Relaxed structures from a DFT study of P on O's site in Ga2O3 (C2/m)

They can include metastable forms and reference structures, such as a clean host or a free molecule. Learned potentials proposed many of the starting structures, and made any amorphous part.

A periodic cell (Ga68O101P, charge +1), relaxed in HSE06:
170
Lattice="-3.3664 -4.563 -11.2802 -1.3865 -12.168 5.6401 -10.8923 6.084 -5.6401" pbc="T T T"
Ga -13.557 1.513 -15.259
O -13.079 -4.579 -13.49
O -13.106 -1.525 -13.487
O -13.088 1.52 -13.486
Ga -10.209 -0.088 -12.958
Ga -10.206 -3.082 -12.948
O -9.204 -1.579 -12.655
O -9.211 -4.588 -12.648
Ga -13.432 -6.091 -12.326
Ga -13.417 -3.057 -12.333
Ga -13.427 -0.001 -12.322
O -11.544 -6.104 -11.623
O -5.402 -4.576 -11.649
O -11.547 -3.052 -11.648
O -11.547 -0.012 -11.649
O -13.599 -7.614 -10.905
O -7.459 -6.093 -10.92
O -13.596 -4.569 -10.923
O -7.458 -3.063 -10.913
O -13.601 -1.519 -10.923
Ga -11.711 -10.666 -10.245
Ga -11.729 -7.606 -10.213
Ga -5.564 -6.087 -10.233
Ga -11.716 -4.545 -10.241
Ga -5.562 -3.048 -10.233
Ga -11.716 -1.511 -10.24
Ga -11.725 1.524 -10.232
O -3.645 -6.091 -9.928
O -9.807 -4.557 -9.91
O -9.806 -1.53 -9.913
O -9.792 1.518 -9.934
O -9.823 -7.607 -9.74
Ga -8.806 -9.148 -9.642
Ga -8.808 -6.065 -9.645
Ga -8.805 -3.042 -9.618
Ga -8.811 -0.02 -9.633
O -12.075 -12.188 -9.089
O -12.084 -9.155 -9.078
O -5.896 -7.608 -9.067
O -12.087 -6.057 -9.076
O -5.89 -4.568 -9.086
O -12.074 -3.018 -9.084
O -5.903 -1.531 -9.077
O -12.052 0.02 -9.079
O -11.963 3.087 -9.083
O -8.245 -9.207 -7.893
O -8.249 -6.007 -7.893
O -8.351 0.021 -7.856
O -8.334 -12.197 -7.843
O -8.339 -3.017 -7.844
Ga -5.446 -13.691 -7.294
Ga -5.437 -10.666 -7.305
Ga -11.711 -9.301 -7.303
Ga -5.339 -7.613 -7.32
Ga -11.715 -5.911 -7.301
Ga -5.464 -4.565 -7.308
Ga -11.609 -2.956 -7.311
Ga -5.476 -1.52 -7.3
Ga -11.602 0.04 -7.302
Ga -11.582 3.065 -7.285
O -10.577 4.574 -7.052
O -4.443 -12.182 -7.017
O -10.605 -10.75 -7.044
O -4.427 -9.156 -7.016
O -4.436 -6.063 -7.017
O -10.613 -4.459 -7.041
O -4.486 -3.04 -7.014
O -10.601 -1.465 -7.016
O -10.601 1.545 -7.019
Ga -8.358 -7.609 -6.889
Ga -8.676 -13.714 -6.68
Ga -8.674 -10.694 -6.673
Ga -8.687 -4.523 -6.673
Ga -2.607 -3.058 -6.696
Ga -8.69 -1.499 -6.689
Ga -8.696 1.523 -6.682
P -10.554 -7.604 -6.426
O -6.784 -13.712 -5.999
O -6.753 -10.695 -5.999
O -13.038 -9.16 -5.974
O -6.711 -7.61 -6.022
O -13.042 -6.043 -5.972
O -6.771 -4.527 -5.996
O -6.806 -1.5 -5.997
O -6.812 1.54 -6.006
O -8.841 -12.212 -5.275
O -2.731 -4.572 -5.264
O -8.853 -3.003 -5.272
O -2.799 -1.515 -5.264
O -8.858 0.014 -5.28
O -8.854 3.045 -5.294
O -8.745 -9.308 -5.229
O -8.754 -5.906 -5.223
O -10.915 -7.604 -4.749
Ga -6.942 -12.184 -4.592
Ga -6.916 -9.169 -4.57
Ga -13.281 -7.598 -4.623
Ga -6.929 -6.047 -4.563
Ga -6.972 -3.034 -4.592
Ga -6.983 0.003 -4.589
Ga -6.963 3.032 -4.6
O -5.033 -15.219 -4.268
O -5.028 -12.177 -4.26
O -5.022 -9.13 -4.269
O -5.038 -6.092 -4.263
O -11.183 -4.557 -4.288
O -5.068 -3.046 -4.251
O -11.191 -1.512 -4.276
O -5.079 0.023 -4.256
O -11.179 1.524 -4.272
Ga -4.052 -13.698 -3.965
Ga -4.041 -10.656 -3.982
Ga -10.07 -9.235 -3.983
Ga -4.037 -7.607 -3.977
Ga -10.077 -5.972 -3.975
Ga -4.07 -4.561 -3.976
Ga -10.203 -3.021 -3.982
Ga -4.133 -1.509 -3.956
Ga -10.198 0.002 -3.977
Ga -10.184 3.038 -3.983
O -7.295 -7.609 -3.456
O -7.264 -10.675 -3.413
O -7.273 -4.538 -3.399
O -7.297 -1.52 -3.425
O -7.321 1.52 -3.435
O -3.618 -13.689 -2.182
O -3.6 -10.641 -2.199
O -9.76 -9.099 -2.219
O -3.592 -7.6 -2.201
O -9.755 -6.098 -2.212
O -3.593 -4.553 -2.206
O -9.732 -3.054 -2.207
O -3.592 -1.524 -2.209
O -3.578 1.502 -2.205
Ga -6.836 -7.599 -1.674
Ga -6.846 -1.535 -1.652
Ga -6.841 -10.641 -1.641
Ga -6.826 -4.556 -1.632
O -5.876 -12.169 -1.35
O -5.853 -9.118 -1.371
O -5.845 -6.084 -1.369
O -11.98 -4.563 -1.374
O -5.851 -3.038 -1.296
Ga -3.995 -12.149 -1.054
Ga -3.944 -9.115 -1.037
Ga -10.073 -7.601 -1.022
Ga -3.932 -6.08 -1.049
Ga -10.076 -4.555 -1.03
Ga -3.927 -3.04 -1.045
Ga -3.93 -0.007 -1.042
O -2.053 -9.11 -0.363
O -8.185 -7.6 -0.379
O -2.049 -6.067 -0.367
O -2.038 -3.035 -0.364
O -8.18 -4.564 -0.347
O -4.126 -10.622 0.381
O -4.1 -7.594 0.369
O -10.238 -6.089 0.352
O -4.096 -4.553 0.359
Ga -2.212 -7.604 1.048
Ga -2.201 -4.568 1.048
Ga -2.226 -10.634 1.051
O -6.447 -9.117 1.378
O -6.438 -6.092 1.369
Ga -5.464 -10.635 1.673
Ga -5.441 -7.609 1.668
O -2.458 -12.199 2.197
O -2.538 -9.13 2.21
O -2.526 -6.088 2.201
Ga -2.074 -12.163 3.994

A periodic cell (Ga68O101P, charge -1), relaxed in HSE06:
170
Lattice="-3.3664 -4.563 -11.2802 -1.3865 -12.168 5.6401 -10.8923 6.084 -5.6401" pbc="T T T"
Ga -13.579 1.513 -15.309
Ga -13.564 -1.523 -15.244
O -13.096 1.505 -13.557
O -13.1 -4.558 -13.48
O -13.094 -1.532 -13.476
Ga -10.217 -3.026 -12.937
Ga -10.199 0.011 -12.95
O -9.22 -1.511 -12.653
O -9.249 -4.536 -12.61
Ga -13.469 0 -12.367
Ga -13.435 -6.085 -12.338
Ga -13.453 -3.046 -12.309
O -5.419 -4.564 -11.651
O -11.54 -0.019 -11.654
O -11.549 -6.082 -11.647
O -11.554 -3.046 -11.635
O -13.603 -7.602 -10.948
O -7.481 -6.079 -10.871
O -13.606 -4.572 -10.918
O -7.468 -3.041 -10.915
O -13.611 -1.555 -10.917
Ga -11.711 -7.608 -10.26
Ga -11.695 1.427 -10.303
Ga -11.715 -10.65 -10.248
Ga -5.609 -6.099 -10.18
Ga -11.711 -4.582 -10.236
Ga -5.574 -3.05 -10.249
Ga -11.716 -1.571 -10.232
O -9.809 -7.609 -9.887
O -3.679 -6.101 -9.898
O -9.801 -4.57 -9.887
O -9.788 -1.539 -9.91
O -9.779 1.5 -9.914
Ga -8.827 -9.132 -9.596
Ga -8.82 -6.094 -9.593
Ga -8.804 -3.055 -9.61
Ga -8.798 -0.019 -9.614
O -12.047 -12.17 -9.08
O -12.036 -9.126 -9.116
O -12.047 -6.096 -9.084
O -5.917 -4.556 -9.071
O -12.049 -3.079 -9.067
O -5.915 -1.523 -9.094
O -12.047 -0.098 -9.075
O -5.968 -7.62 -9.014
O -8.355 -12.162 -7.847
O -8.358 -9.123 -7.826
O -8.347 -6.086 -7.825
O -8.34 -3.045 -7.839
O -8.339 -0.008 -7.839
Ga -5.455 -10.663 -7.291
Ga -11.581 -9.118 -7.349
Ga -5.471 -7.629 -7.268
Ga -11.577 -6.08 -7.316
Ga -5.439 -4.568 -7.295
Ga -11.577 -3.041 -7.299
Ga -5.449 -1.522 -7.313
Ga -11.595 0.002 -7.304
O -4.458 -3.041 -7.068
Ga -11.568 3.04 -7.103
O -4.458 -12.177 -7.016
O -10.598 -10.64 -7.021
O -4.471 -9.144 -6.995
O -10.594 -7.6 -7.019
O -4.487 -6.112 -7.048
O -10.59 -4.562 -7.011
O -10.593 -1.521 -7.003
O -10.577 1.491 -6.922
O -10.579 4.591 -6.936
Ga -2.531 -3.041 -6.76
Ga -8.689 -13.683 -6.698
Ga -8.694 -10.644 -6.68
Ga -8.692 -7.601 -6.665
Ga -8.673 -4.563 -6.674
Ga -8.678 -1.524 -6.674
Ga -8.675 1.508 -6.667
O -12.944 -9.12 -6.127
O -6.799 -13.688 -6.021
O -6.805 -10.647 -6.005
O -6.803 -7.609 -5.973
O -12.924 -6.058 -6.028
O -6.784 -4.565 -6.002
O -6.784 -1.521 -6.008
O -6.797 1.522 -5.999
O -2.789 -1.426 -5.451
O -2.79 -4.654 -5.442
O -8.851 -12.175 -5.283
O -8.861 -9.123 -5.268
O -8.834 -6.072 -5.272
O -8.83 -3.038 -5.276
O -8.825 -0.011 -5.258
O -8.852 3.036 -5.257
Ga -13.079 -7.51 -4.676
Ga -6.967 -12.168 -4.602
Ga -6.97 -9.116 -4.589
Ga -6.924 -6.069 -4.581
Ga -6.926 -3.041 -4.589
Ga -6.918 -0.017 -4.584
Ga -6.96 3.035 -4.587
O -5.052 -15.211 -4.316
O -5.056 -12.155 -4.302
O -5.054 -9.114 -4.265
O -11.164 -7.586 -4.279
O -5.015 -6.051 -4.255
O -11.168 -4.545 -4.283
O -5.037 -3.044 -4.284
O -11.171 -1.509 -4.271
O -5.009 -0.035 -4.267
O -11.196 1.522 -4.23
Ga -4.07 -13.684 -4.034
Ga -4.067 -10.636 -3.994
Ga -10.214 -9.127 -3.975
Ga -4.058 -7.586 -3.975
Ga -10.18 -6.067 -3.985
Ga -3.96 -4.515 -3.973
Ga -10.179 -3.029 -3.99
Ga -3.956 -1.573 -3.978
Ga -10.183 0.011 -3.98
O -7.324 -10.638 -3.451
O -7.302 -7.595 -3.433
O -7.295 -4.558 -3.432
P -1.734 -3.038 -3.387
O -7.287 -1.524 -3.428
O -7.283 1.513 -3.435
O -3.591 -13.674 -2.284
O -3.605 -10.642 -2.222
O -9.75 -9.132 -2.198
O -3.618 -7.618 -2.194
O -9.725 -6.082 -2.213
O -9.728 -3.037 -2.217
O -3.613 1.533 -2.207
O -3.736 -4.608 -2.131
O -3.741 -1.48 -2.135
Ga -6.867 -10.636 -1.678
Ga -6.857 -7.613 -1.66
Ga -6.825 -4.567 -1.663
Ga -6.819 -1.512 -1.658
O -5.88 -12.146 -1.437
O -5.868 -9.129 -1.378
O -11.985 -4.567 -1.387
O -5.887 -6.106 -1.333
O -5.875 -3.042 -1.324
Ga -3.967 -12.167 -1.102
Ga -10.071 -4.562 -1.064
Ga -3.949 -9.133 -1.047
Ga -10.066 -7.6 -1.046
Ga -3.969 -6.11 -1.011
Ga -3.957 -3.044 -1.012
Ga -3.961 0.025 -1.02
O -2.037 -9.115 -0.371
O -8.195 -7.618 -0.361
O -2.047 -6.087 -0.357
O -8.186 -4.564 -0.381
O -2.077 -3.049 -0.216
O -4.101 -10.612 0.344
O -10.229 -6.078 0.349
O -4.104 -7.606 0.369
O -4.118 -4.581 0.409
Ga -2.202 -10.596 1.031
Ga -2.194 -7.583 1.034
Ga -2.237 -4.558 1.096
O -6.431 -9.137 1.369
O -6.441 -6.094 1.386
Ga -5.438 -10.667 1.65
Ga -5.449 -7.614 1.661
O -2.544 -12.069 2.188
O -2.538 -9.089 2.196
O -2.549 -6.091 2.219
Ga -2.098 -12.175 3.96
Ga -2.083 -9.134 3.968

A periodic cell (Ga68O101P, charge +1), relaxed in DD-r2SCAN (26.5% exact exchange):
170
Lattice="-3.3153 -4.5262 -11.2031 -1.3831 -12.0698 5.6015 -10.7797 6.0349 -5.6015" pbc="T T T"
Ga -13.397 1.502 -15.155
O -12.924 -4.541 -13.4
O -12.951 -1.511 -13.395
O -12.933 1.51 -13.394
Ga -10.092 -3.058 -12.861
Ga -10.096 -0.089 -12.872
O -9.099 -4.551 -12.566
O -9.092 -1.567 -12.573
Ga -13.283 -6.042 -12.243
Ga -13.268 -3.031 -12.249
Ga -13.277 0 -12.237
O -5.329 -4.538 -11.565
O -11.414 -3.027 -11.567
O -11.415 -0.011 -11.567
O -11.412 -6.054 -11.543
O -13.451 -4.53 -10.855
O -13.456 -1.507 -10.854
O -13.456 -7.552 -10.838
O -7.373 -6.043 -10.848
O -7.372 -3.037 -10.843
Ga -11.586 -10.58 -10.179
Ga -5.496 -6.037 -10.163
Ga -11.589 -4.508 -10.175
Ga -5.494 -3.022 -10.165
Ga -11.589 -1.499 -10.172
Ga -11.599 1.511 -10.162
Ga -11.603 -7.544 -10.147
O -3.596 -6.041 -9.856
O -9.685 1.507 -9.866
O -9.699 -4.52 -9.841
O -9.698 -1.517 -9.843
O -9.717 -7.545 -9.672
Ga -8.703 -9.074 -9.575
Ga -8.704 -6.016 -9.578
Ga -8.7 -3.017 -9.553
Ga -8.707 -0.019 -9.568
O -11.955 -12.089 -9.028
O -11.967 -9.082 -9.023
O -5.833 -7.546 -9.003
O -11.97 -6.007 -9.02
O -5.828 -4.53 -9.024
O -11.953 -2.994 -9.024
O -5.841 -1.517 -9.016
O -11.93 0.019 -9.017
O -11.84 3.062 -9.021
O -8.233 -12.099 -7.791
O -8.146 -9.132 -7.838
O -8.15 -5.959 -7.838
O -8.239 -2.992 -7.792
O -8.251 0.022 -7.805
Ga -5.379 -10.579 -7.256
Ga -11.602 -9.232 -7.261
Ga -5.281 -7.55 -7.269
Ga -11.606 -5.857 -7.259
Ga -5.406 -4.527 -7.259
Ga -11.493 -2.93 -7.263
Ga -5.418 -1.507 -7.253
Ga -11.485 0.04 -7.252
Ga -5.387 -13.579 -7.246
Ga -11.466 3.04 -7.236
O -4.388 -12.083 -6.973
O -10.492 -10.664 -7.002
O -4.372 -9.081 -6.971
O -4.381 -6.012 -6.972
O -10.5 -4.422 -6.999
O -4.431 -3.014 -6.969
O -10.487 -1.452 -6.972
O -10.487 1.533 -6.974
O -10.465 4.538 -7.005
Ga -8.27 -7.547 -6.836
Ga -8.58 -13.602 -6.635
Ga -8.581 -10.606 -6.629
Ga -8.594 -4.486 -6.629
Ga -2.571 -3.032 -6.647
Ga -8.595 -1.486 -6.644
Ga -8.602 1.511 -6.638
P -10.455 -7.543 -6.396
O -6.707 -13.6 -5.955
O -6.678 -10.608 -5.955
O -6.634 -7.547 -5.975
O -6.695 -4.489 -5.952
O -6.729 -1.487 -5.954
O -6.736 1.528 -5.963
O -12.904 -9.087 -5.93
O -12.907 -5.991 -5.929
O -8.765 3.021 -5.262
O -8.752 -12.112 -5.244
O -8.657 -9.228 -5.198
O -8.665 -5.862 -5.191
O -2.699 -4.535 -5.231
O -8.764 -2.979 -5.242
O -2.762 -1.503 -5.232
O -8.768 0.014 -5.249
O -10.818 -7.543 -4.72
Ga -6.87 -12.085 -4.562
Ga -13.135 -7.537 -4.595
Ga -6.9 -3.009 -4.563
Ga -6.91 0.003 -4.56
Ga -6.892 3.009 -4.571
Ga -6.844 -9.093 -4.541
Ga -6.856 -5.999 -4.534
O -11.073 -4.521 -4.26
O -4.98 -15.095 -4.237
O -4.975 -12.079 -4.229
O -4.968 -9.056 -4.237
O -4.984 -6.043 -4.231
O -5.014 -3.02 -4.219
O -11.08 -1.499 -4.245
O -5.025 0.023 -4.225
O -11.069 1.513 -4.24
Ga -3.99 -10.57 -3.955
Ga -9.969 -9.155 -3.958
Ga -9.977 -5.929 -3.95
Ga -10.096 -2.997 -3.957
Ga -10.09 0.003 -3.951
Ga -10.076 3.015 -3.956
Ga -4.002 -13.587 -3.938
Ga -3.986 -7.546 -3.949
Ga -4.021 -4.524 -3.948
Ga -4.08 -1.496 -3.93
O -7.198 -10.588 -3.391
O -7.228 -7.547 -3.432
O -7.205 -4.501 -3.378
O -7.231 -1.507 -3.403
O -7.254 1.508 -3.413
O -3.572 -13.578 -2.168
O -3.553 -10.556 -2.185
O -9.659 -9.024 -2.206
O -3.544 -7.539 -2.186
O -9.654 -6.05 -2.199
O -3.547 -4.516 -2.191
O -9.63 -3.029 -2.194
O -3.545 -1.511 -2.194
O -3.531 1.49 -2.192
Ga -6.773 -7.538 -1.663
Ga -6.778 -10.555 -1.631
Ga -6.763 -4.519 -1.623
Ga -6.783 -1.523 -1.644
O -5.793 -9.044 -1.365
O -5.785 -6.034 -1.363
O -11.863 -4.525 -1.369
O -5.817 -12.071 -1.345
O -5.791 -3.013 -1.293
Ga -3.954 -12.052 -1.044
Ga -3.903 -9.041 -1.031
Ga -9.977 -7.54 -1.016
Ga -3.891 -6.031 -1.041
Ga -9.978 -4.518 -1.025
Ga -3.886 -3.015 -1.037
Ga -3.889 -0.006 -1.035
O -2.031 -9.036 -0.358
O -8.105 -7.539 -0.374
O -2.027 -6.018 -0.361
O -2.016 -3.011 -0.357
O -8.1 -4.526 -0.344
O -10.146 -6.04 0.344
O -4.091 -10.536 0.374
O -4.065 -7.533 0.362
O -4.061 -4.516 0.354
Ga -2.209 -10.547 1.044
Ga -2.195 -7.541 1.039
Ga -2.185 -4.53 1.042
O -6.391 -9.042 1.37
O -6.383 -6.042 1.361
Ga -5.411 -10.548 1.662
Ga -5.388 -7.547 1.656
O -2.444 -12.101 2.181
O -2.526 -9.055 2.194
O -2.515 -6.038 2.186
Ga -2.067 -12.064 3.966

A periodic cell (Ga68O101P, charge -1), relaxed in DD-r2SCAN (26.5% exact exchange):
170
Lattice="-3.3153 -4.5262 -11.2031 -1.3831 -12.0698 5.6015 -10.7797 6.0349 -5.6015" pbc="T T T"
Ga -13.419 1.501 -15.203
Ga -13.403 -1.511 -15.138
O -12.939 1.493 -13.462
O -12.944 -4.521 -13.389
O -12.936 -1.522 -13.384
Ga -10.084 0.012 -12.861
Ga -10.104 -2.999 -12.848
O -9.108 -1.498 -12.567
O -9.14 -4.496 -12.52
Ga -13.285 -6.036 -12.252
Ga -13.316 -0.002 -12.281
Ga -13.302 -3.022 -12.224
O -11.417 -6.032 -11.562
O -5.345 -4.529 -11.566
O -11.423 -3.021 -11.551
O -11.408 -0.02 -11.571
O -13.458 -7.541 -10.874
O -7.395 -6.028 -10.796
O -13.461 -4.535 -10.846
O -7.38 -3.014 -10.841
O -13.465 -1.541 -10.846
Ga -11.587 -10.563 -10.175
Ga -11.585 -7.546 -10.188
Ga -11.584 -4.544 -10.166
Ga -5.505 -3.024 -10.175
Ga -11.589 -1.557 -10.163
Ga -11.568 1.418 -10.233
Ga -5.54 -6.048 -10.109
O -9.702 -7.547 -9.812
O -3.629 -6.051 -9.825
O -9.694 -4.532 -9.813
O -9.68 -1.526 -9.839
O -9.67 1.487 -9.846
Ga -8.723 -9.058 -9.526
Ga -8.717 -6.044 -9.523
Ga -8.699 -3.03 -9.542
Ga -8.693 -0.019 -9.546
O -11.924 -12.072 -9.017
O -11.914 -9.051 -9.049
O -5.903 -7.557 -8.95
O -11.926 -6.045 -9.02
O -5.852 -4.517 -9.005
O -11.928 -3.053 -9.004
O -5.85 -1.509 -9.028
O -11.925 -0.096 -9.013
O -8.253 -12.062 -7.791
O -8.257 -9.049 -7.769
O -8.246 -6.035 -7.77
O -8.24 -3.018 -7.784
O -8.237 -0.007 -7.785
Ga -11.46 -9.042 -7.296
Ga -11.458 -6.028 -7.266
Ga -5.387 -1.508 -7.261
Ga -11.478 0.004 -7.254
Ga -5.395 -10.578 -7.24
Ga -5.41 -7.568 -7.217
Ga -5.377 -4.531 -7.243
Ga -11.459 -3.013 -7.249
O -4.401 -12.079 -6.969
O -10.483 -10.553 -6.974
O -10.479 -7.535 -6.971
O -4.428 -6.064 -7.003
O -10.474 -4.522 -6.963
O -4.399 -3.016 -7.021
O -10.478 -1.506 -6.956
Ga -11.441 3.016 -7.042
O -4.413 -9.071 -6.949
O -10.459 1.477 -6.869
O -10.462 4.557 -6.883
Ga -2.494 -3.016 -6.711
Ga -8.593 -13.572 -6.649
Ga -8.597 -10.557 -6.631
Ga -8.594 -7.537 -6.616
Ga -8.577 -4.524 -6.626
Ga -8.581 -1.51 -6.626
Ga -8.576 1.496 -6.62
O -12.807 -9.046 -6.078
O -6.721 -13.577 -5.974
O -6.726 -10.56 -5.958
O -12.789 -6.006 -5.983
O -6.706 -4.527 -5.956
O -6.705 -1.508 -5.962
O -6.717 1.51 -5.953
O -6.725 -7.546 -5.928
O -2.753 -4.616 -5.405
O -2.752 -1.414 -5.414
O -8.76 -12.076 -5.249
O -8.77 -9.048 -5.233
O -8.742 -6.021 -5.237
O -8.738 -3.012 -5.241
O -8.732 -0.012 -5.224
O -8.76 3.011 -5.223
Ga -6.893 -12.069 -4.568
Ga -6.896 -9.042 -4.556
Ga -12.949 -7.45 -4.644
Ga -6.852 -3.016 -4.555
Ga -6.844 -0.017 -4.551
Ga -6.885 3.011 -4.555
Ga -6.851 -6.018 -4.549
O -4.998 -15.087 -4.281
O -5.001 -12.055 -4.268
O -11.056 -4.507 -4.25
O -4.981 -3.018 -4.253
O -5 -9.038 -4.233
O -11.052 -7.522 -4.248
O -4.961 -5.999 -4.224
O -11.06 -1.496 -4.238
O -4.953 -0.035 -4.236
O -11.085 1.511 -4.197
Ga -4.019 -13.573 -4.004
Ga -4.016 -10.548 -3.965
Ga -10.071 -6.016 -3.955
Ga -10.071 -3.003 -3.96
Ga -10.074 0.012 -3.952
Ga -10.108 -9.053 -3.947
Ga -4.007 -7.522 -3.946
Ga -3.907 -4.477 -3.941
Ga -3.903 -1.56 -3.947
O -7.255 -10.552 -3.425
O -7.233 -7.532 -3.407
O -7.225 -4.52 -3.406
P -1.704 -3.013 -3.353
O -7.217 -1.512 -3.401
O -7.214 1.501 -3.41
O -3.544 -13.563 -2.266
O -3.557 -10.554 -2.206
O -9.647 -9.057 -2.182
O -3.572 -7.554 -2.178
O -9.62 -6.033 -2.196
O -9.625 -3.013 -2.2
O -3.567 1.521 -2.19
O -3.703 -4.571 -2.113
O -3.708 -1.466 -2.116
Ga -6.801 -10.55 -1.665
Ga -6.793 -7.552 -1.648
Ga -6.761 -4.531 -1.649
Ga -6.755 -1.498 -1.644
O -5.816 -12.047 -1.429
O -5.805 -9.055 -1.37
O -11.867 -4.532 -1.378
O -5.829 -6.058 -1.32
O -5.818 -3.016 -1.309
Ga -3.922 -12.066 -1.093
Ga -9.972 -4.525 -1.054
Ga -3.907 -9.058 -1.039
Ga -9.964 -7.538 -1.036
Ga -3.93 -6.06 -1.001
Ga -3.919 -3.018 -1
Ga -3.922 0.026 -1.009
O -2.013 -9.039 -0.364
O -8.113 -7.558 -0.353
O -2.025 -6.034 -0.351
O -8.105 -4.528 -0.371
O -2.056 -3.023 -0.21
O -4.063 -10.526 0.339
O -10.133 -6.028 0.346
O -4.067 -7.545 0.365
O -4.082 -4.543 0.407
Ga -2.183 -10.51 1.023
Ga -2.176 -7.522 1.028
Ga -2.22 -4.521 1.089
O -6.373 -9.064 1.364
O -6.384 -6.045 1.383
Ga -5.382 -10.581 1.641
Ga -5.394 -7.553 1.653
O -2.53 -11.97 2.174
O -2.524 -9.016 2.183
O -2.536 -6.043 2.206
Ga -2.09 -12.078 3.934
Ga -2.074 -9.061 3.942

A periodic cell (Ga68O101P, charge +1), relaxed in r2SCAN:
170
Lattice="-3.3555 -4.5596 -11.2827 -1.3864 -12.1589 5.6413 -10.8701 6.0794 -5.6413" pbc="T T T"
Ga -13.521 1.513 -15.261
O -13.033 -4.575 -13.494
O -13.06 -1.523 -13.491
O -13.044 1.52 -13.489
Ga -10.187 -3.079 -12.955
Ga -10.19 -0.088 -12.966
O -9.187 -4.584 -12.656
O -9.179 -1.578 -12.664
Ga -13.402 -6.086 -12.33
Ga -13.388 -3.053 -12.337
Ga -13.397 0 -12.326
O -11.515 -6.098 -11.622
O -5.385 -4.572 -11.645
O -11.517 -3.049 -11.647
O -11.518 -0.012 -11.647
O -13.575 -7.607 -10.916
O -7.445 -6.088 -10.927
O -13.57 -4.564 -10.934
O -7.443 -3.059 -10.922
O -13.575 -1.518 -10.934
Ga -11.688 -10.658 -10.249
Ga -11.706 -7.599 -10.216
Ga -5.551 -6.081 -10.234
Ga -11.692 -4.541 -10.246
Ga -5.549 -3.044 -10.236
Ga -11.692 -1.51 -10.244
Ga -11.702 1.522 -10.234
O -3.636 -6.086 -9.929
O -9.787 -4.554 -9.907
O -9.785 -1.528 -9.911
O -9.773 1.518 -9.935
O -9.807 -7.601 -9.726
Ga -8.781 -9.14 -9.639
Ga -8.783 -6.06 -9.642
Ga -8.78 -3.039 -9.618
Ga -8.786 -0.019 -9.633
O -12.068 -12.178 -9.093
O -12.081 -9.15 -9.086
O -5.899 -7.602 -9.069
O -12.083 -6.051 -9.083
O -5.892 -4.563 -9.089
O -12.066 -3.016 -9.089
O -5.907 -1.528 -9.081
O -12.044 0.018 -9.082
O -11.954 3.082 -9.086
O -8.208 -9.202 -7.893
O -8.211 -6 -7.892
O -8.315 0.021 -7.859
O -8.297 -12.188 -7.847
O -8.302 -3.014 -7.847
Ga -5.439 -13.68 -7.3
Ga -5.431 -10.657 -7.311
Ga -11.694 -9.296 -7.313
Ga -5.334 -7.606 -7.324
Ga -11.698 -5.904 -7.311
Ga -5.457 -4.56 -7.313
Ga -11.591 -2.952 -7.317
Ga -5.469 -1.518 -7.306
Ga -11.583 0.04 -7.307
Ga -11.564 3.062 -7.29
O -10.58 -10.743 -7.054
O -10.588 -4.454 -7.051
O -10.553 4.571 -7.066
O -4.431 -12.172 -7.025
O -4.416 -9.148 -7.023
O -4.425 -6.058 -7.025
O -4.474 -3.037 -7.02
O -10.577 -1.463 -7.024
O -10.577 1.544 -7.027
Ga -8.346 -7.603 -6.883
Ga -8.656 -13.703 -6.683
Ga -8.655 -10.686 -6.677
Ga -8.668 -4.519 -6.677
Ga -2.599 -3.054 -6.696
Ga -8.671 -1.497 -6.692
Ga -8.677 1.522 -6.686
P -10.542 -7.598 -6.449
O -6.767 -13.7 -5.995
O -6.737 -10.685 -5.995
O -13.01 -9.157 -5.972
O -6.694 -7.603 -6.015
O -13.014 -6.033 -5.971
O -6.754 -4.524 -5.991
O -6.788 -1.499 -5.993
O -6.794 1.539 -6.004
O -8.826 -12.2 -5.283
O -2.728 -4.57 -5.272
O -8.838 -3.002 -5.281
O -2.789 -1.514 -5.272
O -8.843 0.014 -5.288
O -8.84 3.043 -5.303
O -8.731 -9.292 -5.239
O -8.74 -5.908 -5.232
O -10.915 -7.599 -4.754
Ga -6.928 -12.174 -4.593
Ga -6.902 -9.159 -4.573
Ga -13.24 -7.593 -4.626
Ga -6.915 -6.044 -4.566
Ga -6.958 -3.03 -4.593
Ga -6.969 0.003 -4.591
Ga -6.951 3.031 -4.603
O -5.024 -15.206 -4.266
O -5.019 -12.167 -4.257
O -5.012 -9.122 -4.266
O -5.028 -6.087 -4.259
O -11.164 -4.554 -4.289
O -11.17 -1.511 -4.274
O -5.068 0.023 -4.253
O -11.159 1.523 -4.269
O -5.058 -3.042 -4.245
Ga -4.038 -13.687 -3.963
Ga -4.026 -10.648 -3.981
Ga -10.05 -9.223 -3.984
Ga -4.022 -7.602 -3.975
Ga -10.058 -5.972 -3.976
Ga -4.057 -4.557 -3.973
Ga -10.179 -3.019 -3.982
Ga -4.114 -1.507 -3.956
Ga -10.173 0.002 -3.976
Ga -10.159 3.037 -3.982
O -7.298 -7.602 -3.457
O -7.267 -10.665 -3.416
O -7.274 -4.534 -3.402
O -7.3 -1.518 -3.427
O -7.323 1.52 -3.438
O -3.594 -13.678 -2.183
O -3.576 -10.633 -2.2
O -9.726 -9.091 -2.221
O -3.566 -7.594 -2.201
O -9.72 -6.095 -2.214
O -3.569 -4.549 -2.206
O -9.698 -3.051 -2.209
O -3.566 -1.522 -2.209
O -3.552 1.501 -2.207
Ga -6.829 -7.593 -1.678
Ga -6.838 -1.533 -1.657
Ga -6.832 -10.632 -1.646
Ga -6.817 -4.552 -1.637
O -5.864 -12.16 -1.356
O -5.84 -9.11 -1.377
O -5.832 -6.079 -1.375
O -11.956 -4.559 -1.382
O -5.839 -3.035 -1.297
Ga -3.986 -12.14 -1.053
Ga -3.935 -9.108 -1.039
Ga -10.055 -7.595 -1.025
Ga -3.923 -6.075 -1.05
Ga -10.057 -4.551 -1.033
Ga -3.918 -3.037 -1.046
Ga -3.921 -0.006 -1.043
O -2.046 -9.102 -0.359
O -8.167 -7.594 -0.374
O -2.043 -6.063 -0.361
O -2.032 -3.033 -0.357
O -8.163 -4.56 -0.343
O -10.224 -6.084 0.343
O -4.123 -10.613 0.374
O -4.097 -7.588 0.362
O -4.093 -4.549 0.354
Ga -2.21 -7.597 1.047
Ga -2.2 -4.564 1.05
Ga -2.225 -10.625 1.052
O -6.439 -9.109 1.382
O -6.43 -6.086 1.374
Ga -5.451 -10.625 1.676
Ga -5.428 -7.602 1.669
O -2.471 -12.188 2.197
O -2.551 -9.122 2.209
O -2.54 -6.083 2.2
Ga -2.078 -12.153 3.992
